Relaxed point defects in BeZnS2 (I-42d)

Each is one defect in a periodic cell, named by the atoms that it adds and removes. Nearby atoms may have rearranged, and its site needn't be the most stable one. Unless it was free, the lattice is the bulk crystal's, which may come from another functional.

P in place of one S atom (Be12PS23Zn12, charge +1), relaxed in r2SCAN:
48
Lattice="2.5764 -7.7291 -5.0622 2.5764 7.7291 -5.0622 7.7291 -2.5764 5.0622" pbc="T T T"
Be 5.171 -2.511 -7.699
Zn 7.842 -0.022 -7.423
Be 5.203 2.497 -7.246
S 3.95 -3.638 -6.464
S 6.415 -1.407 -6.351
S 3.809 1.418 -6.236
Be 2.716 -2.631 -5.15
Zn 5.167 -5.107 -5.099
Be 7.727 -2.562 -5.081
Zn 10.312 -0.077 -5.091
Zn 5.125 -0.025 -4.998
Be 2.561 2.581 -5.027
Be 7.722 2.563 -5.02
P 3.365 -6.063 -4.004
S 11.734 -3.823 -3.867
S 6.631 -3.838 -3.809
S 3.67 -1.342 -3.78
S 8.852 -1.292 -3.794
S 6.608 1.28 -3.789
S 3.695 3.888 -3.828
Be 7.753 -5.131 -2.554
Be 2.572 0.013 -2.566
Zn 5.136 2.587 -2.552
Zn 5.16 -2.593 -2.529
Zn 10.298 -2.601 -2.522
Be 7.714 -0.011 -2.549
Zn 10.03 2.819 -2.271
S 1.275 -1.061 -1.269
S 6.437 -1.114 -1.276
S 3.855 1.128 -1.297
S 9.007 1.097 -1.27
S 6.413 4.064 -1.309
S 6.481 -6.224 -1.225
S 9.032 -4.086 -1.227
S 3.895 -4.003 -1.17
Be 10.175 -10.224 -0.088
Zn 7.746 -2.566 -0.025
Zn 2.535 -2.545 -0.009
Be 5.144 0.031 -0.043
Zn 7.675 2.596 -0.016
S 9.648 -6.926 1.068
S 6.241 -3.828 1.235
S 3.964 -1.212 1.218
S 6.252 1.3 1.242
S 9.175 -1.286 1.259
Be 5.064 -2.544 2.452
Zn 7.737 0.035 2.496
S 6.365 -1.461 3.648

P in place of one S atom (Be12PS23Zn12, charge +3), loosely relaxed in r2SCAN:
48
Lattice="2.5764 -7.7291 -5.0622 2.5764 7.7291 -5.0622 7.7291 -2.5764 5.0622" pbc="T T T"
Be 5.487 -2.251 -7.958
Zn 7.982 -0.198 -7.349
Be 5.172 2.729 -7.254
S 6.408 -1.473 -6.313
S 3.909 1.439 -6.288
S 3.715 -4.315 -5.837
Zn 5.784 -5.036 -5.231
Zn 10.137 -0.077 -5.159
Be 2.578 2.57 -5.067
Zn 5.076 5.217 -5.066
Be 7.79 -2.598 -5.045
Zn 5.121 -0.026 -4.994
Be 7.708 2.553 -5.03
Be 2.572 -2.664 -4.943
P 3.031 -5.639 -4.261
S 11.783 -3.763 -3.86
S 3.686 -1.372 -3.764
S 8.857 -1.324 -3.77
S 6.639 1.238 -3.811
S 3.684 3.852 -3.782
S 6.724 -3.809 -3.689
Be 7.617 5.089 -2.655
Be 2.573 -0.02 -2.572
Zn 5.218 2.545 -2.582
Be 7.831 -5.178 -2.507
Zn 10.323 -2.579 -2.487
Zn 5.187 -2.544 -2.474
Be 7.738 -0.025 -2.533
Zn 10.04 2.817 -2.263
S 8.799 -9.21 -1.444
S 6.414 -6.206 -1.297
S 3.972 1.005 -1.333
S 9.03 1.087 -1.257
S 6.418 4.01 -1.29
S 9.139 -4.147 -1.222
S 6.521 -1.147 -1.239
S 1.247 -0.989 -1.236
S 3.897 -3.931 -1.148
Be 10.089 -10.143 -0.167
Zn 7.809 -2.635 -0.024
Be 5.248 -0.036 -0.009
Zn 7.731 2.575 -0.016
S 6.268 -3.87 1.21
S 3.999 -1.27 1.2
S 9.23 -1.309 1.242
S 9.175 -6.731 1.259
S 6.318 1.29 1.265
Zn 7.657 -0.149 2.423

P in place of one S atom (Be12PS23Zn12, atomic moments summing to 0.6 μB), relaxed in r2SCAN:
48
Lattice="2.5764 -7.7291 -5.0622 2.5764 7.7291 -5.0622 7.7291 -2.5764 5.0622" pbc="T T T"
Be 5.146 -2.588 -7.597
Be 5.132 2.557 -7.51
S 6.441 -1.419 -6.372
S 3.887 -3.725 -6.309
S 3.824 1.458 -6.292
Be 2.594 -2.6 -5.066
Be 7.737 -2.559 -5.088
Zn 5.151 0.003 -5.064
Zn 5.205 -5.222 -5.012
P 3.602 -6.406 -3.833
S 11.741 -3.887 -3.8
S 6.637 -3.835 -3.809
S 3.698 -1.3 -3.807
S 8.848 -1.282 -3.812
S 6.617 1.289 -3.804
S 3.687 3.87 -3.8
Zn 5.21 -7.678 -2.547
Be 7.749 -5.137 -2.545
Zn 5.15 -2.584 -2.531
Zn 10.302 -2.577 -2.538
Be 2.579 -0.012 -2.544
Be 7.731 -0.002 -2.542
Zn 5.153 2.582 -2.544
S 8.989 -9.191 -1.292
S 6.456 -6.233 -1.268
S 9.029 -4.044 -1.26
S 1.28 -1.123 -1.29
S 6.452 -1.122 -1.28
S 3.89 1.099 -1.298
S 9.013 1.113 -1.274
S 6.437 4.046 -1.284
S 3.86 -4.026 -1.243
Zn 7.731 -7.729 -0.008
Be 5.147 -5.144 0.001
Zn 2.562 -2.565 -0.007
Zn 7.732 -2.578 -0.007
Be 5.164 -0.006 -0.026
Be 10.282 -0.001 0.014
Zn 7.72 2.572 -0.016
Be 10.269 5.133 -0.034
S 4.035 -1.279 1.239
S 9.199 -6.458 1.26
S 6.269 -3.863 1.257
S 9.179 -1.292 1.271
S 6.267 1.289 1.253
Zn 7.727 -5.156 2.524
Be 5.142 -2.576 2.513
Zn 7.724 0.002 2.529

P in place of one S atom (Be12PS23Zn12, charge +2, atomic moments summing to 0.6 μB), loosely relaxed in r2SCAN:
48
Lattice="2.5764 -7.7291 -5.0622 2.5764 7.7291 -5.0622 7.7291 -2.5764 5.0622" pbc="T T T"
S 4.445 -0.824 -8.678
Be 5.28 -2.507 -7.503
Zn 7.761 -0.066 -7.501
Be 5.038 2.604 -7.426
S 3.861 -3.645 -6.385
S 6.502 -1.481 -6.185
S 3.839 1.497 -6.177
Zn 5.404 -4.916 -5.328
Be 2.59 -2.589 -5.051
Zn 10.298 -0.029 -5.072
Be 7.72 2.553 -5.069
Be 7.781 -2.59 -4.967
Zn 5.173 -0.003 -4.979
Be 2.546 2.624 -4.972
S 3.697 -1.313 -3.802
S 8.887 -1.291 -3.753
S 6.632 1.301 -3.765
S 3.683 3.931 -3.767
P 3.279 -6.919 -3.656
S 6.618 -3.866 -3.746
Be 2.578 -0.011 -2.6
Zn 5.147 2.591 -2.556
Be 7.73 -5.171 -2.519
Zn 5.131 -2.568 -2.507
Be 7.735 -0.009 -2.522
Zn 10.276 -2.493 -2.388
S 8.947 -9.153 -1.405
S 1.308 -1.18 -1.41
S 6.438 -6.281 -1.275
S 3.859 -4.067 -1.273
S 9.033 -4.063 -1.264
S 6.438 -1.112 -1.271
S 3.849 1.094 -1.285
S 9.047 1.128 -1.26
S 6.442 4.076 -1.269
Zn 7.471 2.369 -0.268
Zn 2.553 -2.58 -0.04
Zn 7.731 -2.572 -0.019
Be 5.136 -0.025 -0.011
S 9.231 -6.525 1.235
S 6.259 -3.873 1.212
S 3.984 -1.289 1.217
S 9.18 -1.285 1.258
S 6.242 1.279 1.262
Zn 7.701 -5.191 2.436
Be 5.125 -2.585 2.446
Zn 7.745 0.014 2.48
Be 7.721 -2.562 4.641

P in place of one S atom (Be32PS63Zn32, charge -1), relaxed in r2SCAN:
128
Lattice="0 -10.3054 -10.1243 -10.3054 0 -10.1243 10.3054 0 -10.1243" pbc="T T T"
Zn -2.547 -10.295 -27.844
S -1.307 -8.831 -26.548
Be -2.583 -7.732 -25.302
S -3.692 -9.016 -24.038
S 1.466 -9.018 -24.048
S -1.466 -6.436 -24.041
Be -7.723 -10.304 -22.767
Be 2.576 -10.302 -22.78
Zn 0.005 -7.729 -22.794
Be -2.576 -5.154 -22.774
S -6.428 -9.191 -21.523
S -1.283 -9.189 -21.515
S 3.87 -9.185 -21.517
S -3.865 -6.264 -21.512
S 1.29 -6.265 -21.515
S -1.285 -4.039 -21.52
Zn 2.582 -7.724 -20.254
Be -10.3 -10.294 -20.24
Be 0.001 -10.304 -20.247
Be 5.157 -10.3 -20.246
Zn -7.789 -7.781 -20.196
Zn -2.581 -7.731 -20.249
Be -5.155 -5.154 -20.237
Be 0.003 -5.147 -20.247
Zn -2.578 -2.579 -20.246
P -9.239 -9.01 -18.988
S -4.037 -9.014 -18.979
S 1.118 -9.012 -18.983
S 6.272 -9.014 -18.982
S -6.252 -6.439 -18.995
S -1.113 -6.439 -18.983
S 4.043 -6.441 -18.984
S -4.041 -3.861 -18.979
S 1.113 -3.859 -18.983
S -1.13 -1.313 -18.985
Zn -7.792 -10.244 -17.783
Zn -2.579 -10.304 -17.721
Zn 2.582 -10.304 -17.72
Be -10.296 -7.739 -17.718
Be -5.165 -7.724 -17.712
Be 0.001 -7.725 -17.714
Be 5.159 -7.729 -17.716
Zn -7.724 -5.184 -17.725
Zn -2.577 -5.146 -17.716
Zn 2.579 -5.141 -17.726
Be -5.151 -2.576 -17.71
Be 0.001 -2.567 -17.707
S -1.288 -8.84 -16.451
S 3.865 -8.842 -16.45
S -3.858 -6.609 -16.45
S 1.293 -6.609 -16.455
S 6.441 -6.609 -16.45
S -6.443 -3.693 -16.453
S 3.864 -3.688 -16.45
S -3.86 -1.459 -16.454
S -6.432 -8.839 -16.442
S -9.016 -6.6 -16.43
S -1.29 -3.694 -16.444
S 1.3 -1.48 -16.443
Zn -5.162 -10.297 -15.205
Zn 0.003 -10.301 -15.185
Be -7.72 -7.725 -15.192
Be -2.575 -7.722 -15.182
Be 2.576 -7.727 -15.181
Zn -5.152 -5.151 -15.191
Zn -0.001 -5.152 -15.183
Zn 5.149 -5.152 -15.191
Be -7.722 -2.576 -15.183
Be -2.576 -2.572 -15.183
Be 2.568 -2.573 -15.186
Zn -5.143 0.001 -15.189
Zn 0.011 -0.001 -15.221
S -3.693 -9.018 -13.929
S 1.465 -9.017 -13.921
S -6.609 -6.433 -13.913
S -1.458 -6.441 -13.914
S 3.688 -6.434 -13.92
S -8.837 -3.864 -13.921
S -3.691 -3.863 -13.921
S 1.465 -3.864 -13.922
S 6.618 -3.865 -13.921
S -6.609 -1.284 -13.925
S -1.459 -1.282 -13.922
S 3.69 -1.285 -13.92
Be -2.583 -10.297 -12.66
Zn -5.141 -7.721 -12.661
Be -2.576 -5.151 -12.653
Be -7.722 -5.146 -12.651
Zn -5.152 -2.572 -12.657
Zn 0 -2.575 -12.665
Zn 5.15 -2.573 -12.659
Be -2.576 -0.002 -12.654
Zn 0.012 -7.727 -12.624
Zn 5.142 -7.734 -12.649
Be 2.568 -5.148 -12.649
S -1.306 -9.201 -11.413
S -3.862 -6.265 -11.385
S 1.297 -6.244 -11.4
S -6.44 -4.03 -11.385
S -1.287 -4.031 -11.395
S 3.869 -4.035 -11.389
S -9.02 -1.125 -11.406
S -3.863 -1.114 -11.389
S 1.289 -1.114 -11.387
S 6.436 -1.113 -11.392
Zn -2.547 -7.732 -10.125
Be 0.004 -5.157 -10.128
Be -5.15 -5.146 -10.125
Zn -2.579 -2.579 -10.131
Zn 2.575 -2.584 -10.122
Zn -7.726 -2.543 -10.117
Be -5.165 0 -10.121
S -1.122 -6.421 -8.857
S -4.042 -3.858 -8.858
S 1.116 -3.864 -8.852
S -1.112 -1.29 -8.86
S 4.041 -1.288 -8.858
S -6.256 -1.288 -8.845
Zn -2.574 -5.149 -7.612
Be -5.158 -2.569 -7.599
Be 0.002 -2.578 -7.589
S -1.292 -3.687 -6.324
S -3.862 -1.463 -6.329
S 1.295 -1.459 -6.327
Zn 0.007 -5.151 -5.065
Be -2.575 -2.571 -5.062
S -1.466 -1.284 -3.801
Zn 0.009 -2.57 -2.536
